Relaxed surfaces of Se2O5 (P21/c)

Miller indices refer to the conventional cell with roughly a = 4.6 Å, b = 7.0 Å, c = 13.9 Å, beta = 92.0°. A slab's termination, or an adsorbate's site, needn't be the most stable one. Unless it was free, the lattice is the bulk crystal's, which may come from another functional.

A (100) slab (60 O and 24 Se atoms), relaxed in r2SCAN+rVV10:
84
Lattice="6.9565 0 0 0 13.589 0 0 0 25.1031" pbc="T T F"
O 5.02 3.573 6.929
O 5.415 10.367 6.929
O 0.164 1.935 6.96
O 3.314 8.73 6.96
O 1.647 4.756 7.12
O 4.563 6.139 7.12
O 1.831 11.551 7.12
O 5.872 12.934 7.12
O 2.761 1.568 7.156
O 0.717 8.362 7.156
Se 5.282 1.756 7.368
Se 5.152 8.55 7.368
Se 1.443 1.589 8.07
Se 4.901 4.878 8.058
Se 2.035 8.383 8.07
Se 5.534 11.672 8.058
Se 1.726 4.731 8.704
Se 1.752 11.525 8.704
O 1.097 0.307 8.979
O 5.236 1.718 8.959
O 6.185 4.949 9.021
O 2.381 7.101 8.979
O 5.198 8.512 8.959
O 4.249 11.744 9.021
O 3.595 4.434 9.068
O 6.84 11.228 9.068
O 1.417 2.903 9.166
O 2.061 9.698 9.166
O 4.932 3.353 11.438
O 5.503 10.147 11.438
O 0.11 1.785 11.506
O 3.368 8.579 11.506
O 2.708 1.339 11.618
O 1.685 4.558 11.628
O 4.546 5.942 11.617
O 0.771 8.133 11.618
O 1.793 11.352 11.628
O 5.889 12.736 11.617
Se 5.224 1.536 11.884
Se 5.21 8.33 11.884
Se 4.887 4.671 12.542
Se 5.548 11.465 12.542
Se 1.409 1.388 12.561
Se 2.07 8.183 12.561
Se 1.746 4.523 13.219
Se 1.732 11.318 13.219
O 1.068 0.117 13.486
O 5.164 1.501 13.475
O 6.186 4.72 13.485
O 2.411 6.912 13.486
O 5.271 8.296 13.475
O 4.249 11.515 13.485
O 3.588 4.274 13.597
O 6.846 11.069 13.597
O 1.454 2.706 13.665
O 2.024 9.501 13.665
O 4.895 3.156 15.937
O 5.539 9.95 15.937
O 0.116 1.625 16.035
O 3.362 8.42 16.035
O 2.707 1.11 16.082
O 1.758 4.341 16.144
O 4.575 5.752 16.124
O 0.771 7.904 16.082
O 1.72 11.136 16.144
O 5.859 12.547 16.124
Se 5.205 1.328 16.399
Se 5.23 8.123 16.399
Se 1.422 1.181 17.045
Se 4.921 4.47 17.033
Se 2.056 7.976 17.045
Se 5.514 11.265 17.033
Se 1.804 4.303 17.735
Se 1.674 11.098 17.735
O 6.239 4.491 17.947
O 4.196 11.286 17.947
O 5.125 1.303 17.983
O 2.394 6.714 17.983
O 5.309 8.097 17.983
O 1.085 13.509 17.983
O 3.643 4.124 18.143
O 6.792 10.918 18.143
O 1.542 2.486 18.174
O 1.937 9.281 18.174

A (10-1) slab (60 O and 24 Se atoms), relaxed in r2SCAN+rVV10:
84
Lattice="6.9565 0 0 0 14.1372 0 0 0 28.3071" pbc="T T F"
O 4.632 7.114 7.084
O 1.742 5.614 7.394
O 4.9 4.483 7.577
O 0.119 3.04 8.128
Se 4.921 6.095 8.264
O 2.7 2.586 8.408
Se 5.205 2.929 8.544
Se 1.774 6.084 8.909
O 5.85 0.505 9.066
O 6.222 6.255 9.199
Se 1.397 2.949 9.27
O 3.605 6.03 9.388
O 1.801 13.338 9.507
O 5.415 12.136 9.708
O 1.489 4.544 9.94
O 5.136 3.352 10.077
O 3.31 10.59 10.273
Se 5.517 13.745 10.354
O 1.02 2.036 10.539
O 0.719 10.289 10.557
Se 5.158 10.571 10.71
Se 1.726 13.812 11.018
O 4.23 14.099 11.247
O 4.594 8.197 11.289
Se 2.027 10.623 11.43
O 6.822 13.65 11.46
O 1.711 6.872 11.73
O 4.896 5.673 11.946
O 2.036 12.223 12.037
O 5.207 11.049 12.228
O 0.104 4.249 12.495
Se 4.902 7.276 12.57
O 2.696 3.783 12.737
O 2.363 9.705 12.706
Se 5.215 4.092 12.93
Se 1.759 7.347 13.25
O 5.911 1.747 13.411
O 6.207 7.583 13.453
Se 1.406 4.164 13.615
O 3.602 7.281 13.693
O 1.812 0.457 13.853
O 5.457 13.384 14.059
O 1.5 5.761 14.248
O 5.145 4.551 14.454
O 3.355 11.864 14.614
Se 5.551 0.843 14.692
O 1.046 3.26 14.896
O 0.749 11.562 14.854
Se 5.197 11.798 15.057
Se 1.741 0.916 15.377
O 4.261 1.224 15.57
O 4.593 9.439 15.601
Se 2.055 11.869 15.738
O 6.853 0.759 15.812
O 1.75 8.095 16.079
O 4.921 6.922 16.27
O 2.06 13.471 16.361
O 5.245 12.273 16.577
O 0.135 5.494 16.847
Se 4.93 8.522 16.878
O 2.362 10.947 17.018
O 2.726 5.045 17.06
Se 5.231 5.333 17.289
Se 1.799 8.574 17.597
O 6.237 8.856 17.75
O 5.937 2.972 17.768
Se 1.439 5.4 17.954
O 3.646 8.555 18.034
O 1.821 1.656 18.23
O 5.467 0.464 18.367
O 1.541 7.008 18.599
O 5.156 5.806 18.8
O 3.352 13.115 18.919
Se 5.559 2.059 19.037
O 0.735 12.89 19.108
O 1.107 4.503 19.241
Se 5.183 13.061 19.398
Se 1.751 2.078 19.763
O 4.256 2.421 19.899
Se 2.035 13.05 20.043
O 6.838 1.968 20.179
O 2.057 0.524 20.73
O 5.214 13.531 20.913
O 2.325 12.031 21.223

A (101) slab (60 O and 24 Se atoms), relaxed in r2SCAN+rVV10:
84
Lattice="6.9565 0 0 0 14.4864 0 0 0 27.2601" pbc="T T F"
O 0.25 0.614 6.863
O 2.868 0.6 7.069
Se 5.401 0.497 7.301
O 5.243 2.334 7.437
Se 1.58 0.095 7.89
O 1.595 3.443 7.97
O 1.403 13.057 8.291
O 4.58 4.689 8.355
O 5.371 14.41 8.787
Se 4.941 3.228 8.917
O 3.367 7.247 9.035
O 0.777 6.788 9.087
O 1.356 1.054 9.314
Se 5.206 6.936 9.349
Se 1.715 2.893 9.451
O 5.493 8.789 9.485
O 3.625 2.422 9.619
O 6.191 3.071 9.916
Se 2.092 6.552 9.975
O 1.85 9.862 10.038
O 2.465 5.06 10.447
O 5.889 11.18 10.473
O 5.258 6.402 10.848
Se 5.571 9.685 10.967
O 2.753 13.383 11.241
O 0.143 13.689 11.154
O 2.084 7.469 11.421
Se 1.784 9.352 11.538
Se 5.264 13.381 11.492
O 5.019 0.769 11.638
O 6.874 8.971 11.812
O 4.277 9.421 11.882
Se 1.434 13.054 12.093
O 1.627 1.869 12.193
O 4.49 3.155 12.58
O 1.147 11.542 12.56
O 5.233 12.854 12.995
Se 4.87 1.676 13.09
O 0.812 5.161 13.211
O 3.394 5.734 13.349
Se 5.24 5.319 13.569
O 1.368 13.967 13.551
Se 1.717 1.334 13.691
O 5.588 7.172 13.709
O 3.562 0.919 13.911
O 6.145 1.492 14.049
Se 2.087 4.977 14.171
O 1.723 8.285 14.265
O 2.467 3.498 14.68
O 5.809 9.597 14.701
O 5.329 4.784 15.067
Se 5.522 8.085 15.167
O 2.68 11.719 15.378
O 0.083 12.168 15.448
O 1.938 5.884 15.623
Se 5.173 11.787 15.723
Se 1.692 7.759 15.768
O 4.873 13.67 15.839
O 4.203 7.756 16.019
O 6.814 7.45 16.106
Se 1.385 11.455 16.293
O 1.699 0.251 16.412
O 4.492 1.593 16.814
O 1.067 9.96 16.787
O 5.106 11.277 17.222
Se 4.865 0.101 17.285
O 0.765 3.582 17.344
O 3.332 4.231 17.641
Se 5.241 3.76 17.809
O 1.463 12.351 17.775
O 5.601 5.599 17.946
Se 1.751 14.203 17.911
O 3.59 13.892 18.226
O 6.18 14.351 18.173
Se 2.015 3.425 18.343
O 1.586 6.729 18.473
O 2.376 1.964 18.905
O 5.553 8.082 18.969
O 5.362 3.21 19.29
Se 5.377 6.558 19.37
O 1.714 4.319 19.823
Se 1.555 6.156 19.959
O 4.088 6.053 20.192
O 6.706 6.039 20.397

A (10-2) slab (60 O and 24 Se atoms), relaxed in r2SCAN+rVV10:
84
Lattice="6.9565 0 0 0 15.9829 0 0 0 26.3503" pbc="T T F"
O 4.709 7.184 6.99
O 5.725 15.175 6.99
O 1.767 5.864 7.72
O 1.712 13.855 7.72
O 4.832 4.807 8.242
O 5.603 12.799 8.242
Se 4.936 6.549 8.424
Se 5.499 14.541 8.424
Se 1.785 6.732 9.048
Se 1.693 14.724 9.048
O 0.083 3.628 9.167
O 3.395 11.619 9.167
O 6.236 6.908 9.303
O 4.199 14.9 9.303
O 2.649 3.15 9.547
O 3.613 6.891 9.492
O 0.829 11.141 9.547
O 6.822 14.882 9.492
Se 5.162 3.594 9.6
Se 5.273 11.585 9.6
Se 1.378 3.809 10.278
Se 2.1 11.801 10.278
O 1.559 5.519 10.466
O 1.92 13.51 10.466
O 5.844 1.444 10.772
O 4.591 9.436 10.772
O 5.064 4.426 10.954
O 5.37 12.417 10.954
O 1.767 0.311 11.545
O 1.712 8.303 11.545
O 0.993 3.309 11.756
O 2.485 11.301 11.756
O 4.95 7.189 12.082
O 5.484 15.18 12.082
Se 5.521 0.911 12.252
Se 4.914 8.903 12.252
Se 1.71 1.171 12.886
Se 1.769 9.162 12.886
O 4.223 1.473 13.012
O 0.134 5.939 13.006
O 6.212 9.464 13.012
O 3.344 13.93 13.006
O 6.823 1.174 13.344
O 2.734 5.64 13.338
O 3.612 9.165 13.344
O 0.745 13.631 13.338
Se 5.247 5.942 13.464
Se 5.188 13.934 13.464
Se 1.436 6.202 14.098
Se 2.043 14.193 14.098
O 1.472 7.916 14.268
O 2.006 15.907 14.268
O 5.963 3.803 14.594
O 4.472 11.795 14.594
O 5.19 6.802 14.805
O 5.245 14.793 14.805
O 1.892 2.687 15.396
O 1.586 10.678 15.396
O 1.113 5.668 15.579
O 2.366 13.66 15.579
O 5.398 1.594 15.885
O 5.037 9.585 15.885
Se 5.578 3.304 16.072
Se 4.857 11.295 16.072
Se 1.795 3.519 16.75
Se 1.683 11.51 16.75
O 4.308 3.963 16.803
O 6.127 11.954 16.803
O 3.344 0.222 16.858
O 0.135 8.214 16.858
O 0.721 0.205 17.047
O 2.758 8.196 17.047
O 6.873 3.485 17.184
O 3.561 11.476 17.184
Se 5.172 0.381 17.303
Se 5.263 8.372 17.303
Se 2.021 0.564 17.926
Se 1.458 8.555 17.926
O 2.125 2.306 18.108
O 1.354 10.297 18.108
O 5.19 1.249 18.63
O 5.245 9.241 18.63
O 1.231 7.921 19.36
O 2.247 15.912 19.36
